Relaxed structures from a DFT study of Zr(NEtMe)4 adsorbed on fluorinated α-Al2O3(0001), with 15.3 bridging F per nm²

They can include metastable forms and reference structures, such as a clean host or a free molecule. Learned potentials proposed many of the starting structures, and made any amorphous part.

A slab (Al42C12F42H32N4O42Zr), relaxed in r2SCAN+rVV10 with the first 28 atoms held:
175
Lattice="12.5758 0 0 -6.2879 10.891 0 0 0 30" pbc="T T F"
F 10.91 0.639 5
F 1.387 1.123 5.001
F 3.873 1.349 5.001
F 6.419 2.195 5.001
F 9.472 2.679 5
F -0.618 2.905 5
F 1.928 3.751 5
F 4.981 4.235 5
F 7.466 4.461 5
F -2.563 5.307 5
F 0.489 5.791 5
F 2.975 6.017 5
F 5.521 6.863 5
F -4.002 7.347 5
F -1.516 7.573 5
F 1.03 8.419 5.001
F 4.082 8.903 5
F 6.568 9.129 5
F -3.462 9.975 5
F -0.409 10.459 5
F 2.077 10.684 5
Al 5.391 1.038 5.824
Al 0.899 2.593 5.824
Al 8.984 4.149 5.824
Al 4.492 5.705 5.824
Al 0.001 7.261 5.824
Al -4.49 8.817 5.824
Al 3.594 10.373 5.824
Al 2.696 0.519 6.153
Al 10.78 2.075 6.153
Al 6.289 3.631 6.153
Al 1.797 5.186 6.153
Al -2.694 6.742 6.152
Al 5.39 8.298 6.152
Al 0.899 9.854 6.153
O 4.28 0.076 7.067
O 6.778 0.556 7.066
O 9.605 0.924 7.066
O -0.212 1.632 7.066
O 2.287 2.112 7.066
O 5.113 2.48 7.067
O 7.873 3.188 7.066
O 10.371 3.668 7.066
O 0.622 4.035 7.066
O 3.382 4.744 7.066
O 5.88 5.224 7.066
O 8.706 5.592 7.065
O -1.11 6.3 7.066
O 1.389 6.78 7.066
O 4.215 7.148 7.066
O 6.975 7.856 7.066
O -3.103 8.336 7.066
O -0.277 8.704 7.066
O 2.483 9.412 7.066
O 4.982 9.891 7.066
O -4.768 10.259 7.066
Al 0.001 0 7.881
Al 8.085 1.556 7.882
Al 3.593 3.112 7.882
Al -0.897 4.668 7.881
Al 7.187 6.223 7.88
Al 2.695 7.78 7.883
Al -1.796 9.335 7.881
Al 5.389 1.038 8.426
Al 0.899 2.594 8.427
Al 8.984 4.149 8.426
Al 4.492 5.705 8.426
Al 0 7.26 8.426
Al -4.491 8.817 8.426
Al 3.594 10.373 8.426
O 8.361 0.114 9.242
O 11.188 0.484 9.242
O 1.112 0.962 9.244
O 3.87 1.668 9.244
O 6.697 2.038 9.243
O 9.196 2.517 9.243
O -0.623 3.224 9.24
O 2.208 3.594 9.241
O 4.706 4.072 9.242
O 7.464 4.781 9.241
O -2.286 5.15 9.242
O 0.214 5.629 9.24
O 2.973 6.337 9.243
O 5.799 6.707 9.242
O 8.298 7.185 9.242
O -1.521 7.893 9.242
O 1.306 8.261 9.242
O 3.806 8.74 9.242
O 6.565 9.448 9.242
O -3.185 9.818 9.243
O -0.685 10.296 9.243
Al 2.695 0.519 10.165
Al 10.78 2.075 10.164
Al 6.289 3.63 10.161
Al 1.798 5.187 10.163
Al -2.695 6.742 10.163
Al 5.389 8.299 10.16
Al 0.898 9.854 10.159
Al 0 0.001 10.476
Al 8.084 1.556 10.478
Al 3.594 3.112 10.479
Al -0.897 4.668 10.476
Al 7.187 6.225 10.475
Al 2.693 7.778 10.482
Al -1.798 9.335 10.477
F 7.056 0.4 11.312
F 9.599 1.243 11.313
F -0.486 1.468 11.314
F 2.565 1.957 11.313
F 5.109 2.799 11.313
F 7.598 3.025 11.312
F -1.924 3.514 11.313
F 0.623 4.34 11.295
F 3.111 4.583 11.311
F 6.155 5.068 11.303
F 8.7 5.91 11.312
F -1.383 6.138 11.307
F 1.661 6.623 11.309
F 4.21 7.468 11.312
F 6.699 7.693 11.312
F -2.825 8.18 11.312
F -0.282 9.02 11.31
F 2.207 9.251 11.306
F 5.254 9.738 11.303
F -4.774 10.578 11.313
F -2.282 10.803 11.313
H 3.441 10.164 13.306
H 4.168 5.861 13.395
H -0.24 4.946 13.518
H 1.659 3.567 13.649
H 0.999 9.436 13.622
H 5.882 6.195 13.669
H -0.013 6.667 13.743
H 5.301 8.527 13.758
H 5.226 4.573 13.972
C 5.013 5.65 14.069
C 0.09 5.699 14.248
H 5.76 10.186 14.163
C 3.643 9.798 14.324
C 5.093 9.363 14.429
C 1.811 4.051 14.626
N 1.487 5.466 14.579
C 1.339 9.182 14.635
N 2.721 8.737 14.67
H 2.859 3.904 14.907
H 0.665 8.399 15.014
H 3.47 10.661 14.99
H -1.888 5.792 15.15
H 1.181 10.064 15.274
H 1.202 3.496 15.357
N 4.712 6.038 15.432
Zr 2.813 6.829 15.439
H 5.333 9.043 15.446
C -0.847 5.657 15.455
H 6.725 6.282 15.931
H -0.769 4.702 15.978
H -0.588 6.446 16.166
H 6.062 4.699 16.311
C 5.822 5.777 16.317
N 2.158 7.079 17.373
H 2.015 9.144 17.423
H 1.936 4.991 17.458
C 5.561 6.231 17.739
H 5.372 7.306 17.772
C 1.774 5.875 18.085
C 1.838 8.297 18.093
H 4.688 5.729 18.158
H 0.762 8.31 18.344
H 0.706 5.885 18.357
H 6.422 6.013 18.374
H 2.35 5.722 19.007
H 3.711 8.523 19.16
C 2.641 8.507 19.375
H 2.369 9.456 19.841
H 2.453 7.717 20.104

A slab (Al42C12F42H32N4O42Zr), relaxed in r2SCAN+rVV10 with the first 28 atoms held:
175
Lattice="12.5758 0 0 -6.2879 10.891 0 0 0 30" pbc="T T F"
F 10.91 0.639 5
F 1.387 1.123 5.001
F 3.873 1.349 5.001
F 6.419 2.195 5.001
F 9.472 2.679 5
F -0.618 2.905 5
F 1.928 3.751 5
F 4.981 4.235 5
F 7.466 4.461 5
F -2.563 5.307 5
F 0.489 5.791 5
F 2.975 6.017 5
F 5.521 6.863 5
F -4.002 7.347 5
F -1.516 7.573 5
F 1.03 8.419 5.001
F 4.082 8.903 5
F 6.568 9.129 5
F -3.462 9.975 5
F -0.409 10.459 5
F 2.077 10.684 5
Al 5.391 1.038 5.824
Al 0.899 2.593 5.824
Al 8.984 4.149 5.824
Al 4.492 5.705 5.824
Al 0.001 7.261 5.824
Al -4.49 8.817 5.824
Al 3.594 10.373 5.824
Al 2.696 0.519 6.153
Al 10.78 2.075 6.153
Al 6.289 3.631 6.152
Al 1.797 5.186 6.153
Al -2.694 6.742 6.152
Al 5.39 8.299 6.152
Al 0.899 9.854 6.153
O 4.28 0.076 7.066
O 6.779 0.556 7.066
O 9.605 0.924 7.066
O -0.212 1.632 7.066
O 2.287 2.112 7.066
O 5.114 2.48 7.066
O 7.873 3.188 7.066
O 10.371 3.668 7.066
O 0.622 4.036 7.066
O 3.381 4.744 7.065
O 5.88 5.224 7.065
O 8.707 5.592 7.064
O -1.11 6.3 7.066
O 1.389 6.78 7.066
O 4.215 7.148 7.066
O 6.975 7.856 7.065
O -3.103 8.336 7.066
O -0.276 8.704 7.066
O 2.484 9.412 7.067
O 4.982 9.892 7.066
O -4.768 10.259 7.066
Al 0.001 0.001 7.882
Al 8.086 1.556 7.881
Al 3.594 3.112 7.882
Al -0.897 4.668 7.881
Al 7.187 6.224 7.878
Al 2.695 7.779 7.882
Al -1.795 9.335 7.881
Al 5.39 1.037 8.425
Al 0.899 2.594 8.427
Al 8.985 4.149 8.425
Al 4.492 5.706 8.425
Al 0.002 7.26 8.426
Al -4.491 8.818 8.425
Al 3.594 10.372 8.427
O 8.362 0.114 9.242
O 11.188 0.482 9.244
O 1.111 0.961 9.242
O 3.871 1.669 9.242
O 6.698 2.038 9.241
O 9.197 2.518 9.243
O -0.622 3.224 9.242
O 2.207 3.595 9.243
O 4.705 4.073 9.239
O 7.464 4.781 9.238
O -2.286 5.15 9.241
O 0.214 5.628 9.242
O 2.973 6.336 9.242
O 5.799 6.708 9.239
O 8.3 7.185 9.24
O -1.519 7.893 9.242
O 1.308 8.262 9.242
O 3.807 8.74 9.243
O 6.565 9.448 9.242
O -3.184 9.818 9.242
O -0.684 10.297 9.243
Al 2.695 0.519 10.16
Al 10.78 2.075 10.165
Al 6.289 3.63 10.155
Al 1.799 5.186 10.166
Al -2.694 6.743 10.161
Al 5.39 8.299 10.162
Al 0.9 9.855 10.162
Al 0 0 10.479
Al 8.085 1.557 10.478
Al 3.594 3.113 10.479
Al -0.896 4.667 10.476
Al 7.187 6.226 10.47
Al 2.696 7.778 10.479
Al -1.797 9.336 10.477
F 7.057 0.402 11.312
F 9.598 1.244 11.314
F -0.486 1.469 11.311
F 2.561 1.957 11.302
F 5.112 2.8 11.307
F 7.598 3.028 11.31
F -1.925 3.514 11.313
F 0.619 4.349 11.309
F 3.112 4.583 11.313
F 6.151 5.071 11.296
F 8.7 5.91 11.309
F -1.385 6.138 11.307
F 1.664 6.623 11.307
F 4.212 7.463 11.311
F 6.704 7.694 11.307
F -2.825 8.18 11.311
F -0.281 9.023 11.31
F 2.212 9.251 11.308
F 5.26 9.735 11.314
F -4.771 10.576 11.31
F -2.283 10.805 11.312
H -0.055 5.905 13.423
H 1.052 8.015 13.366
H 0.769 2.658 13.528
H 7.422 4.883 13.504
H 3.798 1.918 13.586
H 5 5.291 13.582
H 1.669 1.151 13.693
H 5.826 6.835 13.7
H 3.531 8.213 13.854
C 1.067 1.881 14.236
H 4.938 3.095 14.23
C 5.641 5.894 14.249
H 2.627 9.677 14.273
C 1.455 7.87 14.38
C 4.077 2.475 14.491
C 6.967 5.162 14.455
C 0.3 5.789 14.455
C 2.766 8.622 14.52
H 0.168 1.371 14.593
H 0.377 4.715 14.652
N 1.572 6.455 14.663
N 2.996 3.285 15.011
H 6.812 4.253 15.041
H 7.68 5.789 14.992
H -0.484 6.191 15.116
H 0.705 8.32 15.055
H 4.42 1.73 15.229
C 1.844 2.488 15.402
Zr 3.047 5.304 15.546
N 4.911 6.159 15.473
H 3.15 8.559 15.542
H 5.793 8.037 15.863
H 1.166 3.118 15.994
H 2.161 1.678 16.082
C 5.569 7.083 16.367
H 6.516 6.694 16.764
H 4.922 7.299 17.219
N 2.479 5.459 17.51
H 0.893 6.808 17.45
H 4.196 4.324 17.832
C 1.408 6.167 18.169
H 2.25 2.83 18.361
C 3.336 4.702 18.408
H 0.657 5.498 18.612
H 1.789 6.806 18.98
C 2.659 3.521 19.1
H 3.764 5.374 19.171
H 3.374 2.978 19.722
H 1.845 3.852 19.746

A slab (Al42C12F42H32N4O42Zr), relaxed in r2SCAN+rVV10 with the first 28 atoms held:
175
Lattice="12.5758 0 0 -6.2879 10.891 0 0 0 30" pbc="T T F"
F 10.91 0.639 5
F 1.387 1.123 5.001
F 3.873 1.349 5.001
F 6.419 2.195 5.001
F 9.472 2.679 5
F -0.618 2.905 5
F 1.928 3.751 5
F 4.981 4.235 5
F 7.466 4.461 5
F -2.563 5.307 5
F 0.489 5.791 5
F 2.975 6.017 5
F 5.521 6.863 5
F -4.002 7.347 5
F -1.516 7.573 5
F 1.03 8.419 5.001
F 4.082 8.903 5
F 6.568 9.129 5
F -3.462 9.975 5
F -0.409 10.459 5
F 2.077 10.684 5
Al 5.391 1.038 5.824
Al 0.899 2.593 5.824
Al 8.984 4.149 5.824
Al 4.492 5.705 5.824
Al 0.001 7.261 5.824
Al -4.49 8.817 5.824
Al 3.594 10.373 5.824
Al 2.696 0.519 6.153
Al 10.78 2.074 6.152
Al 6.289 3.631 6.152
Al 1.798 5.186 6.152
Al -2.694 6.742 6.152
Al 5.391 8.298 6.152
Al 0.899 9.854 6.152
O 4.28 0.077 7.066
O 6.779 0.556 7.065
O 9.605 0.924 7.065
O -0.212 1.632 7.065
O 2.287 2.112 7.066
O 5.113 2.48 7.066
O 7.873 3.188 7.066
O 10.371 3.668 7.065
O 0.622 4.036 7.065
O 3.382 4.744 7.066
O 5.88 5.224 7.066
O 8.707 5.592 7.065
O -1.11 6.3 7.065
O 1.389 6.78 7.065
O 4.215 7.148 7.065
O 6.975 7.856 7.065
O -3.103 8.335 7.065
O -0.277 8.703 7.065
O 2.483 9.412 7.065
O 4.982 9.892 7.065
O -4.767 10.259 7.066
Al 0.001 0 7.881
Al 8.085 1.556 7.88
Al 3.594 3.112 7.883
Al -0.897 4.668 7.879
Al 7.187 6.224 7.88
Al 2.696 7.78 7.879
Al -1.796 9.336 7.88
Al 5.39 1.037 8.426
Al 0.9 2.593 8.425
Al 8.984 4.149 8.425
Al 4.493 5.705 8.425
Al 0.001 7.261 8.424
Al -4.49 8.816 8.425
Al 3.595 10.373 8.425
O 8.363 0.113 9.24
O 11.189 0.482 9.242
O 1.112 0.961 9.241
O 3.871 1.67 9.243
O 6.697 2.038 9.241
O 9.198 2.517 9.241
O -0.621 3.224 9.24
O 2.207 3.594 9.241
O 4.705 4.073 9.242
O 7.464 4.78 9.241
O -2.285 5.15 9.241
O 0.214 5.628 9.238
O 2.972 6.337 9.238
O 5.8 6.706 9.239
O 8.3 7.184 9.242
O -1.519 7.891 9.241
O 1.308 8.263 9.239
O 3.808 8.741 9.239
O 6.565 9.448 9.242
O -3.184 9.817 9.24
O -0.683 10.296 9.24
Al 2.695 0.52 10.162
Al 10.782 2.074 10.161
Al 6.287 3.631 10.158
Al 1.798 5.186 10.158
Al -2.693 6.742 10.163
Al 5.391 8.298 10.161
Al 0.9 9.853 10.162
Al 0.002 -0.001 10.478
Al 8.087 1.556 10.474
Al 3.595 3.114 10.483
Al -0.895 4.669 10.473
Al 7.187 6.224 10.476
Al 2.695 7.779 10.473
Al -1.795 9.334 10.474
F 7.06 0.4 11.308
F 9.6 1.246 11.312
F -0.484 1.468 11.311
F 2.562 1.959 11.309
F 5.112 2.801 11.313
F 7.598 3.025 11.308
F -1.923 3.513 11.307
F 0.618 4.352 11.307
F 3.109 4.587 11.308
F 6.154 5.07 11.307
F 8.702 5.907 11.311
F -1.383 6.135 11.311
F 1.657 6.626 11.3
F 4.212 7.462 11.301
F 6.702 7.692 11.31
F -2.824 8.18 11.311
F -0.282 9.024 11.311
F 2.211 9.246 11.31
F 5.26 9.735 11.311
F -4.771 10.577 11.31
F -2.279 10.806 11.302
H 5.29 0.693 13.291
H 9.174 3.588 13.309
H 3.086 6.428 13.386
H 6.768 4.006 13.636
H 1.882 4.328 13.678
H 5.554 6.529 13.761
H -2.996 10.625 13.796
H 2.35 1.222 13.904
H 6.564 1.73 13.913
H 7.687 5.466 13.964
H 4.78 8.082 14.097
C 5.74 1.077 14.214
C 8.775 3.64 14.322
C 7.481 4.451 14.35
C 3.498 6.376 14.404
C 4.859 7.045 14.427
C 2.78 0.404 14.487
H 6.181 0.217 14.746
H 8.602 2.623 14.683
C 2.226 4.378 14.722
N 3.534 4.998 14.841
H -4.322 10.732 14.95
N 4.798 1.795 15.044
H 9.537 4.098 14.955
H 2.796 6.946 15.038
H 2.239 3.352 15.106
H 1.463 4.928 15.294
H 5.289 7.034 15.432
C 3.734 0.945 15.553
N 6.842 4.53 15.649
Zr 4.939 3.761 15.718
H 4.167 0.092 16.105
H 3.156 1.515 16.292
H 7.85 6.276 16.276
C 7.604 5.264 16.635
H 8.55 4.772 16.896
H 2.744 5.107 17.626
H 7.021 5.365 17.552
N 4.352 3.809 17.681
H 5.712 2.222 17.909
C 3.346 4.585 18.376
C 5.029 2.832 18.515
H 4.57 6.312 18.823
H 2.665 3.912 18.922
H 4.317 2.141 18.992
H 5.635 3.289 19.308
C 3.921 5.611 19.351
H 3.121 6.178 19.832
H 4.507 5.133 20.138

A slab (Al42C12F42H32N4O42Zr), relaxed in r2SCAN+rVV10 with the first 28 atoms held:
175
Lattice="12.5758 0 0 -6.2879 10.891 0 0 0 30" pbc="T T F"
F 10.91 0.639 5
F 1.387 1.123 5.001
F 3.873 1.349 5.001
F 6.419 2.195 5.001
F 9.472 2.679 5
F -0.618 2.905 5
F 1.928 3.751 5
F 4.981 4.235 5
F 7.466 4.461 5
F -2.563 5.307 5
F 0.489 5.791 5
F 2.975 6.017 5
F 5.521 6.863 5
F -4.002 7.347 5
F -1.516 7.573 5
F 1.03 8.419 5.001
F 4.082 8.903 5
F 6.568 9.129 5
F -3.462 9.975 5
F -0.409 10.459 5
F 2.077 10.684 5
Al 5.391 1.038 5.824
Al 0.899 2.593 5.824
Al 8.984 4.149 5.824
Al 4.492 5.705 5.824
Al 0.001 7.261 5.824
Al -4.49 8.817 5.824
Al 3.594 10.373 5.824
Al 2.696 0.519 6.153
Al 10.78 2.075 6.152
Al 6.289 3.631 6.153
Al 1.797 5.186 6.152
Al -2.694 6.742 6.152
Al 5.391 8.298 6.152
Al 0.899 9.854 6.152
O 4.28 0.076 7.066
O 6.778 0.556 7.066
O 9.605 0.924 7.065
O -0.212 1.632 7.066
O 2.287 2.112 7.066
O 5.113 2.48 7.066
O 7.873 3.188 7.066
O 10.371 3.668 7.065
O 0.622 4.035 7.065
O 3.382 4.744 7.065
O 5.88 5.224 7.066
O 8.707 5.592 7.065
O -1.11 6.3 7.065
O 1.389 6.779 7.064
O 4.215 7.147 7.065
O 6.975 7.856 7.065
O -3.103 8.336 7.066
O -0.277 8.703 7.065
O 2.483 9.412 7.065
O 4.982 9.891 7.066
O -4.768 10.259 7.066
Al 0.001 0 7.881
Al 8.085 1.556 7.881
Al 3.594 3.112 7.881
Al -0.897 4.667 7.88
Al 7.188 6.224 7.88
Al 2.696 7.779 7.879
Al -1.796 9.336 7.881
Al 5.391 1.038 8.425
Al 0.899 2.593 8.426
Al 8.983 4.149 8.426
Al 4.493 5.705 8.425
Al 0 7.26 8.424
Al -4.491 8.817 8.426
Al 3.594 10.372 8.425
O 8.362 0.113 9.24
O 11.188 0.482 9.242
O 1.113 0.961 9.243
O 3.871 1.668 9.243
O 6.698 2.04 9.24
O 9.198 2.517 9.242
O -0.622 3.224 9.24
O 2.208 3.594 9.24
O 4.706 4.074 9.242
O 7.462 4.781 9.24
O -2.285 5.15 9.241
O 0.214 5.629 9.239
O 2.972 6.336 9.241
O 5.798 6.707 9.242
O 8.298 7.185 9.241
O -1.52 7.892 9.242
O 1.307 8.261 9.239
O 3.807 8.74 9.241
O 6.565 9.448 9.243
O -3.184 9.817 9.243
O -0.685 10.295 9.239
Al 2.696 0.519 10.164
Al 10.78 2.074 10.165
Al 6.289 3.631 10.162
Al 1.799 5.186 10.158
Al -2.694 6.742 10.161
Al 5.389 8.298 10.164
Al 0.898 9.853 10.155
Al 0.001 0 10.477
Al 8.086 1.557 10.478
Al 3.595 3.112 10.477
Al -0.897 4.668 10.475
Al 7.185 6.224 10.475
Al 2.695 7.778 10.475
Al -1.796 9.334 10.477
F 7.043 0.403 11.294
F 9.599 1.242 11.313
F -0.486 1.468 11.309
F 2.566 1.957 11.312
F 5.11 2.798 11.31
F 7.603 3.029 11.307
F -1.924 3.512 11.311
F 0.623 4.348 11.296
F 3.108 4.581 11.311
F 6.159 5.069 11.312
F 8.702 5.907 11.303
F -1.383 6.136 11.31
F 1.666 6.623 11.309
F 4.209 7.467 11.312
F 6.701 7.692 11.312
F -2.824 8.178 11.311
F -0.28 9.023 11.31
F 2.209 9.249 11.304
F 5.259 9.737 11.313
F -4.773 10.579 11.313
F -2.28 10.803 11.312
H 0.699 2.667 13.29
H 9.142 3.91 13.388
H 1.542 10.572 13.46
H 6.038 1 13.636
H -0.809 4.657 13.684
H 12.389 0.298 13.806
H 6.588 2.669 13.825
H -3.053 5.588 13.782
H 3.262 10.483 13.804
H 0.895 5.033 13.98
H 7.878 4.963 14.013
C 8.945 4.711 14.113
C 0.381 2.959 14.303
C 0.047 4.439 14.326
C 2.283 10.646 14.262
C 6.211 1.797 14.362
N -0.728 2.141 14.734
C -0.385 0.734 14.797
H 5.245 2.056 14.804
N 8.53 1.031 14.941
H 1.255 2.773 14.953
H 2.091 9.81 14.955
H 11.368 0.146 15.237
H -0.216 4.766 15.335
H 0.5 0.551 15.425
C 7.205 1.373 15.441
N 9.324 4.297 15.447
Zr 9.984 2.351 15.59
H 7.238 6.131 15.873
H 6.791 0.527 16.015
H -2.839 6.238 16.122
H 7.302 2.202 16.159
C 9.188 5.337 16.445
C 7.741 5.722 16.751
H 7.178 4.848 17.086
H 9.666 4.989 17.366
H -0.461 2.961 17.547
H 7.701 6.478 17.538
N 10.223 2.057 17.612
H 8.564 0.841 17.899
C -1.16 2.544 18.278
C 9.305 1.373 18.505
H -0.638 1.736 18.812
H 8.015 3.058 18.929
H -1.374 3.335 19.01
H 9.848 0.602 19.077
C 8.577 2.299 19.478
H 7.879 1.735 20.099
H 9.273 2.811 20.144

The free adsorbate (C12H32N4Zr), relaxed in r2SCAN+rVV10:
49
C12H32N4Zr
Zr -0.045 0.14 -0.065
C -1.956 -3.351 -1.384
C -1.277 -2.642 -0.213
N -0.099 -1.872 -0.573
C 0.987 -2.693 -1.061
H -2.195 -2.644 -2.18
H -1.312 -4.124 -1.804
H -2.88 -3.832 -1.057
H -1.019 -3.395 0.553
H -2.001 -1.967 0.266
H 1.886 -2.089 -1.196
H 1.236 -3.5 -0.353
H 0.766 -3.166 -2.027
C -0.497 -1.533 3.52
C 0.218 -0.392 2.801
N -0.616 0.377 1.891
C -1.659 1.136 2.539
H -0.942 -2.218 2.797
H -1.291 -1.158 4.168
H 0.202 -2.094 4.143
H 0.677 0.278 3.546
H 1.059 -0.815 2.227
H -2.423 0.503 3.011
H -2.166 1.765 1.805
H -1.251 1.791 3.324
C 3.749 0.165 -1.685
C 2.379 0.827 -1.56
N 1.861 0.902 -0.206
C 2.631 1.743 0.678
H 3.747 -0.824 -1.222
H 4.517 0.763 -1.194
H 4.032 0.058 -2.734
H 2.431 1.833 -2.012
H 1.659 0.262 -2.178
H 2.118 1.84 1.636
H 2.762 2.756 0.263
H 3.634 1.344 0.88
C -0.365 3.414 -0.685
C -1.514 2.665 -1.336
N -1.456 1.234 -1.114
C -2.605 0.575 -1.704
H -0.487 4.49 -0.819
H 0.594 3.124 -1.116
H -0.325 3.214 0.391
H -1.528 2.884 -2.418
H -2.468 3.054 -0.943
H -2.64 0.707 -2.796
H -3.549 0.968 -1.298
H -2.582 -0.5 -1.509
